Relaxed structures from a DFT study of an O vacancy near the interface of amorphous HfO2 on amorphous InGaZnO4

They can include metastable forms and reference structures, such as a clean host or a free molecule. Learned potentials proposed many of the starting structures, and made any amorphous part.

A reaction's end (Ga20HHf40In20O159Zn20, charge +1), relaxed in r2SCAN:
260
Lattice="11 0 0 0 11 0 0 0 26.3517" pbc="T T T"
O 6.152 8.354 0.034
O 7.847 1.026 0.082
In 1.691 9.316 0.276
O 4.386 5.777 0.434
O 3.466 8.337 0.603
Ga 0.898 4.355 0.719
In 9.514 2.197 0.944
O 10.401 5.64 0.932
Zn 5.21 2.243 1.116
O 0.181 8.008 1.126
O 7.732 9.769 1.498
O 7.206 5.551 1.743
Zn 6.989 7.666 1.721
In 4.838 9.882 1.675
O 1.89 5.42 1.941
O 0.742 10.361 1.859
In 1.865 1.104 2.031
O 0.723 2.877 1.986
In 9.748 9.578 1.963
Zn 7.238 0.613 2.058
In 3.687 6.745 2.201
O 3.645 2.229 2.251
O 6.688 2.536 2.326
Ga 9.011 5.583 2.318
O 8.822 7.53 2.412
Ga 0.672 6.786 2.465
O 9.217 0.9 2.695
O 9.233 3.722 2.686
O 5.337 7.978 2.784
Zn 3 3.912 2.893
O 3.179 10.527 2.894
Zn 6.255 4.31 2.977
O 1.991 7.895 3.075
O 5.916 0.007 3.476
O 4.55 5.014 3.457
Ga 1.605 9.651 3.634
O 10.505 5.975 3.677
Zn 4.247 0.981 3.781
In 0.12 3.884 3.825
Zn 8.142 2.481 3.877
O 10.41 9.351 4
O 1.205 0.698 4.142
O 7.678 6.045 4.533
O 2.027 4.08 4.57
In 9.152 7.656 4.589
In 10.189 0.447 4.667
In 5.781 7.285 4.736
Ga 6.857 10.449 4.915
O 6.753 3.345 5.024
O 3.664 6.911 4.953
O 7.318 8.718 5.012
O 10.207 2.698 5.237
O 8.185 0.752 5.297
O 3.734 1.786 5.439
O 2.067 9.489 5.473
In 3.658 4.9 5.568
Ga 7.263 4.879 5.902
In 2.024 0.683 6.138
Zn 5.425 2.227 6.103
Ga 3.014 8.076 6.172
O 5.643 5.692 6.306
O 5.982 0.149 6.395
O 9.928 7.579 6.53
O 10.973 10.798 6.549
O 4.775 8.529 6.738
Zn 0.403 8.857 6.827
Ga 10.63 3.119 6.987
Ga 7.735 1.042 7.147
O 8.338 4.944 7.402
O 1.839 7.492 7.442
O 0.076 4.833 7.459
Ga 4.877 10.192 7.52
O 1 1.989 7.638
O 3.292 4.555 7.586
Ga 9.754 6.152 7.631
O 6.462 2.328 7.725
Zn 5.564 7.013 7.746
O 3.137 10.763 7.74
O 9.195 2.226 7.809
Zn 1.749 5.662 8.118
O 8.456 10.652 8.12
In 10.402 0.451 8.486
O 7.213 7.299 8.699
In 7.794 3.527 8.948
O 0.584 9.582 8.874
O 5.745 10.453 9.097
Zn 2.013 2.32 9.202
Ga 4.198 4.569 9.278
O 4.52 6.477 9.275
In 7.564 9.22 9.282
Ga 2.369 10.029 9.284
O 10.252 6.724 9.367
Zn 5.496 1.444 9.472
O 3.926 2.713 9.568
O 6.092 4.504 10.038
O 3.642 8.932 10.003
O 2.41 5.425 10.128
Ga 10.891 8.381 10.112
O 2.148 0.502 10.31
O 7.184 1.991 10.284
O 10.1 0.979 10.452
O 9.025 4.006 10.6
In 6.333 6.619 10.567
Ga 3.159 7.173 10.556
O 9.262 9.077 10.633
Ga 9.63 5.729 10.809
O 1.326 2.793 10.976
O 1.396 7.924 11.09
O 6.481 8.789 11.108
Ga 4.924 9.883 11.096
O 5.067 0.712 11.342
In 8.304 0.663 11.365
Zn 0.654 0.607 11.595
In 3.384 1.862 11.596
O 8.174 6.459 11.644
Zn 6.764 3.347 11.721
Ga 1.705 4.446 11.659
O 10.998 5.242 11.927
O 4.548 6.763 11.902
O 3.483 3.931 12.171
In 9.879 3.231 12.433
In 8.562 8.457 12.572
O 0.258 9.938 12.565
O 4.214 9.428 12.761
O 7.927 2.174 12.896
Ga 4.472 5.234 12.893
Ga 1.042 8.318 12.972
O 8.055 10.513 13.029
O 10.75 1.546 13.211
O 6.195 4.537 13.164
O 2.607 0.998 13.316
O 2 6.667 13.442
O 10.373 7.485 13.384
Zn 5.494 8.241 13.441
O 1.141 3.905 13.601
Zn 7.761 5.806 13.737
O 7.195 7.633 13.867
Zn 10.239 10.708 13.947
O 9.368 4.594 13.992
Hf 0.202 5.717 14.137
Zn 3.267 10.311 14.136
Hf 1.404 2.108 14.459
Hf 7.409 0.964 14.612
O 4.252 5.493 14.727
O 1.837 8.836 14.728
O 5.64 2.24 15.04
Hf 2.982 7.105 15.249
O 4.691 8.202 15.288
Hf 5.672 4.216 15.384
O 8.945 10.862 15.393
O 0.645 0.297 15.513
O 8.412 2.341 15.731
O 7.331 5.207 15.719
O 6.073 10.812 15.702
O 2.864 2.596 15.831
O 1.633 5.634 15.829
O 0.071 2.77 15.936
O 10.184 5.997 15.93
O 3.327 10.719 16.039
Hf 9.185 4.244 16.197
Hf 4.51 1.239 16.49
Hf 9.982 1.129 16.575
Hf 5.845 9.007 16.721
Hf 1.286 9.711 16.677
O 7.517 8.005 16.907
O 2.401 7.825 17.115
O 10.803 8.229 17.126
O 5.368 4.236 17.319
Hf 0.6 6.384 17.447
Hf 1.751 3.319 17.462
O 10.875 4.307 17.658
O 10.457 10.568 17.815
O 5.089 7.365 17.863
O 5.85 1.443 18.007
O 8.303 4.558 17.979
Hf 6.749 6.066 18.1
Hf 9.031 8.713 18.114
O 3.46 2.241 18.24
O 9.317 1.934 18.323
O 2.227 10.218 18.321
O 2.114 5.1 18.547
O 5.083 9.884 18.467
O 7.939 10.356 18.543
O 1.016 1.939 18.643
Hf 3.537 8.453 18.926
Hf 5.208 3.175 19.116
O 8.128 7.124 19.17
Hf 9.813 3.732 19.301
O 10.581 6.07 19.328
Hf 9.653 0.365 19.64
Hf 2.551 0.799 19.637
O 1.651 7.705 19.63
Hf 6.293 0.211 19.695
O 5.833 5.253 19.671
O 9.964 8.912 19.964
O 6.806 2.435 20.168
O 4.541 1.228 20.332
Hf 1.388 5.705 20.362
O 0.505 0.127 20.6
O 8.627 4.698 20.579
O 4.249 7.535 20.594
O 2.988 9.85 20.551
O 0.429 3.975 20.716
O 9.653 2.159 20.802
O 4.141 3.788 20.759
O 8.075 0.136 20.904
Hf 9.258 6.624 20.89
Hf 0.821 9.063 20.957
O 2.266 1.942 21.342
O 5.969 9.852 21.385
Hf 4.697 5.663 21.541
Hf 7.54 3.408 21.74
O 0.165 6.998 21.733
Hf 0.382 2.18 21.844
O 7.878 7.756 21.815
O 2.564 5.894 21.968
Hf 4.201 9.087 22.135
Hf 4.107 2.318 22.262
O 6.525 5.082 22.271
Hf 7.887 9.711 22.334
O 2.067 8.656 22.547
O 9.993 9.55 22.564
O 4.03 0.149 22.719
O 6.131 2.254 22.936
O 8.973 5.627 22.869
O 5.12 7.291 22.998
O 4.17 4.23 23.206
O 0.586 0.768 23.438
O 8.637 2.859 23.357
Hf 1.546 6.94 23.422
O 0.326 3.346 23.503
Hf 7.23 6.659 23.503
O 8.321 0.031 24.054
O 3.095 2.035 24.137
O 7.187 8.71 24.052
Hf 10.368 10.393 24.336
Hf 9.663 4.404 24.35
O 3.929 9.173 24.376
Hf 3.81 0.151 24.637
O 0.125 5.981 24.594
Hf 7.227 2.062 24.71
O 2.987 6.321 24.664
O 5.881 5.801 24.866
O 0.625 8.633 24.862
Hf 1.116 2.076 24.993
O 5.8 0.315 25.153
Hf 4.008 4.409 25.172
O 8.496 6.322 25.26
Hf 4.605 7.433 25.323
O 5.494 3.024 25.729
O 8.176 3.628 25.671
O 9.338 9.167 25.82
Hf 7.444 9.864 25.76
O 10.675 0.834 25.87
O 10.714 3.388 25.948
Hf 10.193 7.228 25.855
O 2.297 0.349 26.036
O 2.268 3.663 25.98
H 5.589 0.365 26.159
Zn 6.965 5.053 26.279

A reaction's end (Ga20HHf40In20O159Zn20, charge +1), relaxed in r2SCAN:
260
Lattice="11 0 0 0 11 0 0 0 26.3517" pbc="T T T"
O 6.153 8.391 0.031
O 2.938 0.409 0.137
In 1.661 9.421 0.198
O 4.415 5.802 0.439
O 3.431 8.376 0.596
H 3.777 0.375 0.675
Ga 0.837 4.279 0.71
O 10.345 5.55 0.88
Zn 5.248 2.114 1.09
In 9.013 2.551 1.078
O 0.212 7.999 1.116
O 7.778 9.833 1.467
Zn 7.016 7.695 1.682
O 7.221 5.574 1.777
In 4.912 9.839 1.775
O 1.899 5.46 1.858
In 9.792 9.57 1.923
O 0.8 10.366 1.931
O 6.885 2.575 2.07
O 0.889 3 2.128
Zn 7.273 0.577 2.154
In 1.867 1.158 2.177
In 3.705 6.749 2.189
O 3.731 2.244 2.309
Ga 9.023 5.662 2.367
O 8.83 7.576 2.402
Ga 0.746 6.815 2.457
O 9.182 1.029 2.795
O 9.242 3.832 2.809
O 5.377 7.959 2.79
Zn 2.975 3.941 2.857
Zn 6.277 4.234 2.941
O 3.232 10.544 3.001
O 2.053 7.888 3.121
O 4.592 4.993 3.44
O 5.978 0.08 3.578
Ga 1.672 9.64 3.649
O 10.553 6.053 3.666
Zn 4.28 1.011 3.839
In 0.155 3.967 3.898
O 10.405 9.366 3.991
Zn 8.316 2.481 4.072
O 1.215 0.747 4.215
O 7.751 6.06 4.539
O 2.066 4.15 4.584
In 9.186 7.695 4.609
In 10.211 0.412 4.692
In 5.83 7.258 4.73
O 6.782 3.34 4.962
O 3.726 6.907 4.971
O 7.333 8.716 5.036
Ga 6.89 10.452 5.005
O 10.179 2.752 5.262
O 8.235 0.724 5.405
O 3.747 1.828 5.488
O 2.076 9.481 5.5
In 3.722 4.883 5.562
Ga 7.313 4.866 5.875
Zn 5.449 2.226 6.13
In 2.048 0.69 6.18
Ga 3.048 8.069 6.179
O 5.699 5.668 6.301
O 5.996 0.153 6.467
O 9.954 7.595 6.549
O 10.994 10.796 6.58
O 4.798 8.527 6.772
Zn 0.443 8.855 6.855
Ga 10.627 3.131 7.023
Ga 7.751 1.04 7.228
O 8.377 4.929 7.384
O 0.101 4.845 7.459
O 1.874 7.49 7.454
O 3.334 4.559 7.584
Ga 9.775 6.161 7.638
Ga 4.885 10.177 7.571
O 1.008 2.002 7.65
O 6.49 2.363 7.726
Zn 5.592 6.993 7.744
O 3.151 10.764 7.77
O 9.215 2.227 7.855
Zn 1.783 5.655 8.104
O 8.473 10.655 8.192
In 10.427 0.452 8.514
O 7.238 7.277 8.708
O 0.599 9.579 8.894
In 7.804 3.553 8.962
O 5.761 10.458 9.141
Zn 2.022 2.323 9.215
Ga 4.212 4.568 9.282
O 4.542 6.477 9.277
In 7.579 9.194 9.305
Ga 2.378 10.023 9.31
O 10.262 6.731 9.372
Zn 5.501 1.453 9.493
O 3.936 2.71 9.576
O 6.099 4.499 10.048
O 3.664 8.932 10.006
O 2.429 5.422 10.124
Ga 10.902 8.38 10.13
O 2.16 0.505 10.324
O 7.199 1.991 10.275
O 10.118 0.986 10.476
O 9.06 4.01 10.584
In 6.338 6.61 10.579
Ga 3.173 7.173 10.552
O 9.273 9.069 10.651
Ga 9.643 5.734 10.812
O 1.325 2.796 10.978
O 1.417 7.926 11.092
O 6.489 8.772 11.119
Ga 4.945 9.891 11.103
O 5.085 0.724 11.37
In 8.31 0.653 11.356
Zn 0.672 0.601 11.614
In 3.392 1.862 11.609
O 8.18 6.448 11.647
Zn 6.746 3.319 11.73
Ga 1.712 4.449 11.654
O 0.015 5.253 11.921
O 4.549 6.762 11.905
O 3.483 3.929 12.172
In 9.89 3.218 12.411
In 8.563 8.449 12.585
O 0.259 9.929 12.562
O 4.223 9.433 12.759
O 7.927 2.166 12.884
Ga 4.465 5.235 12.895
Ga 1.049 8.312 12.973
O 8.038 10.504 13.018
O 10.745 1.538 13.215
O 6.182 4.525 13.154
O 2.596 0.985 13.311
O 2.005 6.66 13.439
O 10.377 7.481 13.377
Zn 5.493 8.236 13.443
O 1.14 3.897 13.59
Zn 7.754 5.789 13.717
O 7.19 7.617 13.864
Zn 10.237 10.698 13.94
O 9.371 4.581 13.967
Hf 0.2 5.709 14.126
Zn 3.27 10.303 14.137
Hf 1.4 2.105 14.455
Hf 7.395 0.953 14.595
O 4.245 5.489 14.727
O 1.835 8.831 14.722
O 5.626 2.229 15.027
Hf 2.974 7.096 15.251
O 4.676 8.203 15.28
Hf 5.66 4.203 15.376
O 8.933 10.853 15.375
O 0.636 0.29 15.502
O 8.4 2.335 15.708
O 7.32 5.192 15.683
O 6.062 10.809 15.695
O 2.857 2.599 15.824
O 1.618 5.625 15.818
O 0.064 2.765 15.921
O 10.165 5.995 15.906
O 3.32 10.714 16.036
Hf 9.166 4.242 16.166
Hf 4.495 1.239 16.486
Hf 9.967 1.128 16.552
Hf 5.819 9.012 16.72
Hf 1.264 9.702 16.666
O 7.483 8.001 16.892
O 2.376 7.822 17.108
O 10.779 8.23 17.096
O 5.36 4.229 17.312
Hf 0.574 6.383 17.43
Hf 1.728 3.32 17.453
O 10.846 4.305 17.633
O 10.43 10.566 17.797
O 8.269 4.562 17.945
O 5.054 7.364 17.852
O 5.83 1.438 18.005
Hf 6.708 6.069 18.096
Hf 9.005 8.708 18.09
O 3.435 2.238 18.232
O 9.291 1.938 18.291
O 2.204 10.215 18.308
O 2.088 5.095 18.525
O 5.061 9.882 18.47
O 7.913 10.354 18.527
O 0.987 1.943 18.638
Hf 3.503 8.455 18.92
Hf 5.185 3.168 19.115
O 8.092 7.122 19.152
Hf 9.753 3.749 19.261
O 10.546 6.082 19.283
Hf 9.625 0.374 19.608
Hf 2.512 0.794 19.625
O 1.62 7.699 19.62
Hf 6.274 0.203 19.694
O 5.786 5.258 19.663
O 9.932 8.876 19.929
O 6.784 2.435 20.167
O 4.511 1.228 20.317
Hf 1.372 5.719 20.347
O 8.566 4.71 20.545
O 2.963 9.853 20.546
O 0.464 0.116 20.558
O 4.226 7.532 20.58
O 0.366 4.013 20.67
O 9.579 2.19 20.771
O 4.112 3.779 20.757
O 8.076 0.112 20.894
Hf 9.243 6.6 20.853
Hf 0.764 9.059 20.964
O 2.211 1.924 21.341
O 5.977 9.814 21.364
Hf 4.66 5.664 21.528
O 0.144 6.917 21.722
Hf 0.311 2.247 21.789
Hf 7.523 3.407 21.753
O 7.867 7.701 21.801
O 2.554 5.865 21.948
Hf 4.166 9.082 22.12
Hf 4.06 2.299 22.234
O 6.47 5.068 22.271
Hf 7.879 9.658 22.289
O 2.053 8.612 22.53
O 10.122 9.379 22.465
O 4.093 0.141 22.684
O 6.081 2.272 22.891
O 8.924 5.532 22.88
O 5.078 7.298 22.991
O 4.09 4.168 23.24
O 0.241 0.89 23.325
O 8.561 2.845 23.414
Hf 1.501 6.896 23.43
O 0.283 3.396 23.492
Hf 7.202 6.642 23.492
O 8.464 10.873 23.948
O 7.176 8.679 24.024
O 2.979 1.874 24.116
Hf 10.408 10.25 24.219
Hf 9.618 4.38 24.381
O 3.907 9.211 24.39
Hf 4.074 0.163 24.616
O 0.102 5.88 24.615
Hf 7.098 2.082 24.72
O 2.981 6.328 24.666
O 0.64 8.435 24.81
Hf 1.095 2.035 24.873
O 5.841 5.804 24.85
O 5.99 0.272 24.953
Hf 3.96 4.444 25.188
O 8.475 6.348 25.243
Hf 4.583 7.471 25.331
O 0.61 0.18 25.663
O 5.376 2.932 25.681
O 8.08 3.694 25.737
Hf 7.451 9.929 25.696
O 9.381 9.159 25.807
O 2.184 3.673 25.901
Hf 10.207 7.2 25.853
O 10.629 3.066 26.039
O 8.039 1.025 26.276
Zn 6.949 5.211 26.294

A reaction's end (Ga20HHf40In20O159Zn20, charge +1), relaxed in r2SCAN:
260
Lattice="11 0 0 0 11 0 0 0 26.3517" pbc="T T T"
O 7.954 1.058 0.093
In 1.752 9.296 0.252
O 4.399 5.624 0.379
H 5.548 8.801 0.398
O 3.445 8.16 0.508
Ga 0.865 4.342 0.702
O 10.367 5.598 0.879
In 9.602 2.14 0.977
Zn 5.248 2.33 1.12
O 0.217 7.972 1.123
O 7.672 9.755 1.454
O 7.222 5.553 1.751
Zn 7.023 7.684 1.808
O 1.879 5.403 1.919
In 9.754 9.577 1.903
In 4.771 9.988 1.891
O 0.804 10.316 1.872
In 1.89 1.084 2.022
O 0.715 2.847 1.977
Zn 7.279 0.615 2.052
In 3.718 6.686 2.106
O 3.675 2.227 2.242
Ga 9.039 5.563 2.283
O 6.698 2.521 2.353
O 8.856 7.534 2.396
Ga 0.721 6.799 2.487
O 9.25 0.811 2.677
O 9.237 3.692 2.688
O 5.329 7.942 2.78
Zn 3.001 3.92 2.864
Zn 6.283 4.322 3.002
O 2.055 7.897 3.069
O 3.167 10.587 3.079
O 4.554 5.011 3.448
O 5.913 0.083 3.506
O 10.517 5.962 3.645
Ga 1.573 9.626 3.654
Zn 4.257 1.105 3.849
In 0.122 3.862 3.821
Zn 8.154 2.504 3.926
O 10.427 9.335 3.972
O 1.172 0.748 4.16
O 2.027 4.072 4.542
O 7.669 6.056 4.543
In 9.152 7.654 4.572
In 10.177 0.425 4.665
In 5.747 7.271 4.747
Ga 6.849 10.461 4.928
O 6.746 3.366 5.036
O 3.641 6.883 5.001
O 7.299 8.726 4.957
O 10.16 2.721 5.239
O 8.177 0.768 5.295
O 3.714 1.882 5.498
O 2.014 9.467 5.5
In 3.645 4.868 5.576
Ga 7.264 4.897 5.919
In 2.003 0.694 6.135
Zn 5.421 2.261 6.148
Ga 2.993 8.068 6.196
O 5.635 5.685 6.321
O 5.969 0.166 6.398
O 9.922 7.581 6.516
O 10.946 10.806 6.553
O 4.766 8.54 6.732
Zn 0.391 8.863 6.834
Ga 10.614 3.128 6.986
Ga 7.735 1.053 7.155
O 8.341 4.951 7.413
O 0.076 4.839 7.453
O 1.831 7.5 7.486
Ga 4.867 10.2 7.521
O 0.986 1.998 7.635
O 3.28 4.549 7.598
Ga 9.758 6.162 7.63
O 6.469 2.337 7.743
Zn 5.551 7.022 7.747
O 3.125 10.77 7.728
O 9.188 2.233 7.818
Zn 1.744 5.664 8.133
O 8.448 10.655 8.116
In 10.394 0.46 8.492
O 7.203 7.31 8.696
O 0.574 9.595 8.875
In 7.794 3.539 8.963
O 5.737 10.463 9.095
Zn 2.012 2.328 9.194
Ga 4.194 4.573 9.284
O 4.514 6.482 9.275
In 7.555 9.228 9.286
Ga 2.362 10.033 9.278
O 10.249 6.733 9.365
Zn 5.494 1.448 9.483
O 3.926 2.715 9.569
O 6.088 4.511 10.042
O 3.639 8.94 9.999
O 2.41 5.427 10.135
Ga 10.887 8.391 10.113
O 2.145 0.509 10.303
O 7.181 1.997 10.293
O 10.095 0.988 10.456
O 9.034 4.013 10.6
In 6.329 6.626 10.567
Ga 3.154 7.18 10.554
O 9.256 9.086 10.633
Ga 9.632 5.737 10.81
O 1.327 2.798 10.972
O 1.394 7.931 11.087
O 6.473 8.794 11.107
Ga 4.916 9.887 11.102
O 5.062 0.714 11.348
In 8.303 0.666 11.371
Zn 0.654 0.614 11.593
In 3.379 1.866 11.595
O 8.173 6.466 11.639
Zn 6.754 3.345 11.732
Ga 1.704 4.449 11.663
O 0 5.251 11.926
O 4.544 6.769 11.899
O 3.483 3.934 12.174
In 9.878 3.234 12.434
In 8.562 8.462 12.575
O 0.257 9.941 12.559
O 4.208 9.429 12.765
O 7.927 2.178 12.899
Ga 4.466 5.243 12.893
Ga 1.045 8.323 12.971
O 8.037 10.512 13.028
O 10.751 1.548 13.21
O 6.191 4.543 13.162
O 2.604 0.998 13.313
O 2.002 6.675 13.439
O 10.373 7.492 13.382
Zn 5.495 8.249 13.448
O 1.139 3.909 13.597
Zn 7.76 5.809 13.737
O 7.194 7.635 13.865
O 9.367 4.598 13.987
Zn 10.254 10.708 13.952
Hf 0.202 5.724 14.133
Zn 3.266 10.316 14.142
Hf 1.406 2.112 14.459
Hf 7.407 0.96 14.611
O 4.251 5.5 14.727
O 1.838 8.842 14.728
O 5.64 2.238 15.036
Hf 2.983 7.114 15.251
O 4.692 8.21 15.292
Hf 5.67 4.215 15.377
O 8.949 10.859 15.385
O 0.652 0.298 15.509
O 8.413 2.341 15.725
O 7.328 5.209 15.718
O 6.075 10.813 15.707
O 2.866 2.6 15.83
O 1.631 5.641 15.818
O 0.071 2.77 15.931
O 10.18 5.999 15.925
O 3.329 10.723 16.045
Hf 9.186 4.242 16.192
Hf 4.516 1.242 16.495
Hf 9.983 1.129 16.566
Hf 5.844 9.011 16.732
Hf 1.293 9.716 16.687
O 7.515 8.006 16.906
O 2.399 7.829 17.118
O 10.803 8.234 17.118
O 5.365 4.227 17.309
Hf 0.597 6.388 17.434
Hf 1.757 3.319 17.463
O 10.88 4.308 17.651
O 10.47 10.572 17.806
O 5.087 7.365 17.862
O 5.856 1.436 18.012
O 8.305 4.554 17.971
Hf 6.753 6.068 18.083
Hf 9.034 8.715 18.112
O 3.465 2.236 18.24
O 9.318 1.931 18.311
O 2.237 10.222 18.331
O 2.119 5.104 18.532
O 5.093 9.881 18.485
O 7.946 10.357 18.539
O 1.018 1.949 18.651
Hf 3.542 8.455 18.946
Hf 5.223 3.173 19.111
O 8.13 7.124 19.164
Hf 9.82 3.721 19.292
O 10.582 6.082 19.313
Hf 9.669 0.365 19.633
Hf 2.553 0.802 19.645
O 1.657 7.716 19.647
Hf 6.306 0.208 19.708
O 5.833 5.255 19.65
O 9.969 8.927 19.956
O 6.819 2.437 20.172
O 4.548 1.217 20.341
Hf 1.39 5.706 20.341
O 0.517 0.13 20.597
O 8.633 4.693 20.562
O 4.267 7.549 20.603
O 2.989 9.865 20.576
O 4.146 3.78 20.736
O 0.428 3.98 20.713
O 9.671 2.155 20.786
O 8.098 0.132 20.903
Hf 9.252 6.606 20.875
Hf 0.815 9.076 20.979
O 2.271 1.945 21.358
O 5.99 9.858 21.41
Hf 4.697 5.654 21.514
Hf 7.55 3.418 21.749
O 0.152 6.974 21.728
O 7.895 7.753 21.812
Hf 0.385 2.191 21.853
O 2.561 5.888 21.941
O 6.526 5.105 22.241
Hf 4.199 9.127 22.164
Hf 4.122 2.299 22.258
Hf 7.931 9.703 22.328
O 2.076 8.632 22.559
O 10.062 9.519 22.55
O 4.042 0.166 22.775
O 6.148 2.286 22.92
O 8.955 5.595 22.873
O 5.089 7.295 23.016
O 4.171 4.219 23.158
O 8.673 2.822 23.334
O 0.628 0.761 23.434
Hf 1.5 6.909 23.385
O 0.363 3.337 23.517
Hf 7.243 6.661 23.508
O 8.439 0.023 24.046
O 7.248 8.727 24.05
O 3.203 2.077 24.217
Hf 10.432 10.366 24.337
Hf 9.657 4.372 24.351
O 3.993 9.184 24.413
O 0.094 5.969 24.587
O 2.931 6.209 24.617
Hf 4.024 0.173 24.731
Hf 7.224 2.039 24.701
O 5.88 5.761 24.814
O 0.649 8.596 24.859
O 5.969 0.292 25.048
Hf 1.169 2.035 24.994
Hf 3.982 4.263 25.124
Hf 4.501 7.295 25.184
O 8.47 6.386 25.263
O 8.125 3.678 25.605
O 5.496 2.956 25.709
Hf 7.455 9.973 25.699
O 10.811 0.757 25.904
O 10.697 3.321 25.935
Hf 10.192 7.234 25.854
O 9.381 9.211 25.866
O 2.237 3.634 25.997
O 2.439 0.342 26.113
Zn 6.941 5.088 26.275
O 6.191 8.202 26.301
